Relaxed point defects in Tl2AlInP4 (I-4)

Each is one defect in a periodic cell, named by the atoms that it adds and removes. Nearby atoms may have rearranged, and its site needn't be the most stable one. Unless it was free, the lattice is the bulk crystal's, which may come from another functional.

In in place of one Tl atom (Al6In7P24Tl11), relaxed in r2SCAN:
48
Lattice="2.9299 -8.7898 -5.8443 2.9299 8.7898 -5.8443 8.7898 -2.9299 5.8443" pbc="T T T"
Tl 5.865 0.004 -11.676
Tl 5.861 -2.927 -8.768
P 4.501 1.361 -7.269
P 4.475 -4.52 -7.242
P 7.25 -1.341 -7.24
Al 5.86 0.003 -5.861
Tl 8.783 2.928 -5.85
Al 5.854 -5.861 -5.846
Tl 2.932 -2.935 -5.833
Tl 8.795 -2.932 -5.839
Tl 2.939 2.927 -5.846
P 7.197 -4.474 -4.45
P 13.056 -4.478 -4.452
P 4.521 -1.375 -4.456
P 7.191 1.385 -4.451
P 4.521 4.476 -4.451
P 4.507 -7.222 -4.425
P 10.382 -1.386 -4.449
In 5.863 -8.791 -2.926
In 2.932 -5.861 -2.929
Tl 8.793 -5.855 -2.923
In 5.853 -2.931 -2.929
In 11.727 -2.928 -2.922
Tl 2.929 0.005 -2.925
Tl 8.784 -0.002 -2.925
In 5.855 2.93 -2.921
In 11.719 2.924 -2.926
P 10.181 -10.127 -1.398
P 7.411 -7.452 -1.397
P 4.289 -4.288 -1.426
P 10.183 -4.268 -1.392
P 1.541 -1.586 -1.398
P 7.398 -1.595 -1.398
P 4.311 1.591 -1.391
P 10.174 1.586 -1.399
P 7.405 4.268 -1.399
Al 8.795 -8.794 -0.001
Al 2.925 -2.938 -0.016
Al 8.788 -2.934 -0.01
Tl 5.863 0.001 0.005
Al 8.79 2.926 -0.011
P 10.147 -7.428 1.419
P 7.45 -4.32 1.384
P 4.267 -1.551 1.386
P 10.129 -1.544 1.387
P 7.453 1.548 1.392
Tl 5.864 -2.93 2.919
In 8.794 0.002 2.915

In in place of one Tl atom (Al6In7P24Tl11, charge +2), loosely relaxed in r2SCAN:
48
Lattice="2.9299 -8.7898 -5.8443 2.9299 8.7898 -5.8443 8.7898 -2.9299 5.8443" pbc="T T T"
Tl 5.937 -2.902 -8.847
Tl 5.762 2.999 -8.778
In 9.045 -0.284 -8.462
P 4.512 -4.327 -7.314
P 7.205 -1.341 -7.208
P 4.471 1.353 -7.248
Al 5.742 -5.797 -5.991
Al 5.885 5.748 -5.882
In 2.939 8.315 -5.854
Tl 8.725 -2.955 -5.763
Al 5.841 0.042 -5.827
Tl 8.837 2.831 -5.846
Tl 2.93 2.907 -5.838
P 3.803 -6.971 -5.117
P 10.393 -1.385 -4.456
P 4.544 4.443 -4.459
P 7.095 -4.535 -4.448
P 12.994 -4.547 -4.426
P 4.512 -1.353 -4.446
P 7.209 1.381 -4.427
Tl 8.547 5.557 -3.156
Tl 8.804 -5.801 -2.965
Tl 2.924 0.033 -2.952
In 5.824 -2.922 -2.935
In 11.72 -2.909 -2.92
Tl 8.797 -0.016 -2.926
In 5.838 2.9 -2.904
In 11.667 2.944 -2.858
P 7.568 -7.479 -1.369
P 4.375 -4.356 -1.414
P 10.154 -4.231 -1.412
P 1.635 -1.679 -1.436
P 7.381 -1.592 -1.417
P 4.274 1.591 -1.386
P 10.163 1.562 -1.378
P 7.361 4.242 -1.323
P 10.881 -9.879 -0.771
Tl 11.715 -5.784 -0.017
Al 8.783 -2.886 -0.021
Tl 5.898 0.039 -0.05
Al 8.773 2.844 0.022
Al 8.924 -8.771 0.147
P 4.238 -1.51 1.318
P 10.104 -7.24 1.445
P 7.49 -4.327 1.375
P 10.108 -1.524 1.406
P 7.42 1.507 1.434
In 8.883 0.073 2.954

In in place of one Tl atom (Al6In7P24Tl11, charge +1, atomic moments summing to 0.5 μB), loosely relaxed in r2SCAN:
48
Lattice="2.9299 -8.7898 -5.8443 2.9299 8.7898 -5.8443 8.7898 -2.9299 5.8443" pbc="T T T"
Tl 5.931 -2.922 -8.806
Tl 5.743 2.994 -8.777
In 8.952 -0.197 -8.585
P 4.5 -4.373 -7.3
P 4.456 1.338 -7.252
P 7.215 -1.345 -7.212
Al 5.759 -5.838 -5.976
Al 5.901 5.75 -5.876
Tl 8.766 -3.02 -5.82
Al 5.837 0.022 -5.841
Al 11.816 -0.013 -5.75
Tl 8.838 2.904 -5.79
In 2.987 8.274 -5.809
P 3.825 -7.007 -5.094
P 7.104 -4.545 -4.464
P 4.506 -1.372 -4.455
P 10.379 -1.41 -4.474
P 4.535 4.441 -4.466
P 12.989 -4.574 -4.423
P 7.205 1.373 -4.447
Tl 8.787 -5.841 -2.957
In 5.834 -2.935 -2.949
In 11.71 -2.922 -2.934
Tl 2.936 0.042 -2.946
Tl 8.79 -0.028 -2.94
In 5.895 2.938 -2.922
In 11.628 2.975 -2.916
P 1.636 -1.699 -1.459
P 7.509 -7.467 -1.369
P 4.364 -4.356 -1.43
P 10.146 -4.252 -1.423
P 7.382 -1.602 -1.426
P 4.306 1.607 -1.407
P 10.155 1.562 -1.395
P 7.427 4.262 -1.372
P 10.806 -9.965 -0.841
Tl 11.695 -5.809 -0.016
Al 8.766 -2.927 -0.018
Tl 5.847 -0.008 -0.037
Tl 11.707 -0.013 -0.003
Al 8.737 2.837 0.007
P 4.242 -1.537 1.34
P 10.069 -7.272 1.423
P 7.42 -4.241 1.424
P 10.11 -1.544 1.388
P 7.407 1.478 1.423
In 8.876 0.045 2.937
Tl 5.991 -2.727 3.131

In in place of one Tl atom (Al6In7P24Tl11, charge -2), relaxed in r2SCAN:
48
Lattice="2.9299 -8.7898 -5.8443 2.9299 8.7898 -5.8443 8.7898 -2.9299 5.8443" pbc="T T T"
Tl 5.849 -2.916 -8.778
P 4.492 -4.539 -7.26
P 7.222 -1.313 -7.255
P 4.523 1.34 -7.29
Al 5.848 -5.855 -5.858
Al 5.854 0.011 -5.874
Tl 2.933 2.929 -5.851
Tl 2.928 -8.777 -5.837
Tl 2.929 -2.93 -5.832
Tl 8.789 -2.926 -5.837
P 13.016 -4.497 -4.455
P 4.54 -1.338 -4.455
P 7.154 1.366 -4.453
P 4.537 4.51 -4.451
P 4.529 -7.183 -4.424
P 7.16 -4.494 -4.45
P 10.401 -1.349 -4.448
In 5.852 -8.78 -2.933
In 2.919 -5.849 -2.943
Tl 8.786 -5.844 -2.927
In 5.842 -2.921 -2.938
In 11.719 -2.918 -2.932
Tl 2.916 0.012 -2.932
Tl 8.772 0.008 -2.933
In 5.845 2.938 -2.931
P 10.145 -10.098 -1.418
P 7.427 -7.469 -1.413
P 4.251 -4.252 -1.449
P 10.158 -4.237 -1.406
P 1.554 -1.606 -1.416
P 7.414 -1.616 -1.413
P 4.283 1.618 -1.407
P 10.143 1.616 -1.414
P 7.418 4.252 -1.416
Al 8.786 -8.787 -0.018
Tl 5.844 -5.849 -0.013
Al 2.914 -2.931 -0.031
Al 8.781 -2.928 -0.02
Tl 5.858 0.005 0.006
Al 8.78 2.934 -0.024
P 10.106 -7.447 1.413
P 7.469 -4.285 1.387
P 4.222 -1.568 1.383
P 10.089 -1.563 1.387
P 7.471 1.583 1.393
In 8.78 -5.859 2.908
Tl 5.848 -2.919 2.907
In 8.783 0.01 2.909
